Relaxed surfaces of LiRhO2 (R-3m)

Miller indices refer to the conventional cell with roughly a = 3.0 Å, c = 14.0 Å. A slab's termination, or an adsorbate's site, needn't be the most stable one. Unless it was free, the lattice is the bulk crystal's, which may come from another functional.

A (0001) slab (6 Li, 12 O and 6 Rh atoms), relaxed in r2SCAN:
24
Lattice="3.0401 0 0 0 5.2656 0 0 0 28.4298" pbc="T T F"
Li 0 0.03 7.617
O 1.52 4.441 8.4
O 0 1.723 8.473
Rh 1.52 0.892 9.544
Rh 0 3.504 9.49
O 1.52 2.666 10.585
O 0 5.242 10.614
Li 0 1.746 11.882
Li 1.52 4.394 11.852
O 1.52 0.879 13.133
O 0 3.509 13.136
Rh 0 0 14.215
Rh 1.52 2.633 14.215
O 0 1.757 15.294
O 1.52 4.386 15.297
Li 0 3.52 16.548
Li 1.52 0.871 16.577
O 0 0.024 17.816
O 1.52 2.599 17.845
Rh 0 1.762 18.94
Rh 1.52 4.374 18.886
O 1.52 0.825 20.03
O 0 3.542 19.957
Li 0 5.235 20.813

A (0001) slab (3 Li, 6 O and 3 Rh atoms), relaxed in r2SCAN with the first 4 atoms held:
12
Lattice="3.0401 0 0 -1.52 2.6328 0 0 0 27.1624" pbc="T T F"
O 0 1.755 11.867
Rh 1.52 0.878 12.948
O 0 0 14.028
Li 0 1.755 15.296
O 0 0 7.292
Rh 0 1.755 8.211
O 1.52 0.878 9.329
Li 0 0 10.507
O 1.52 0.878 16.645
Rh 0 0 17.721
O 0 1.755 18.95
Li 1.52 0.878 19.783
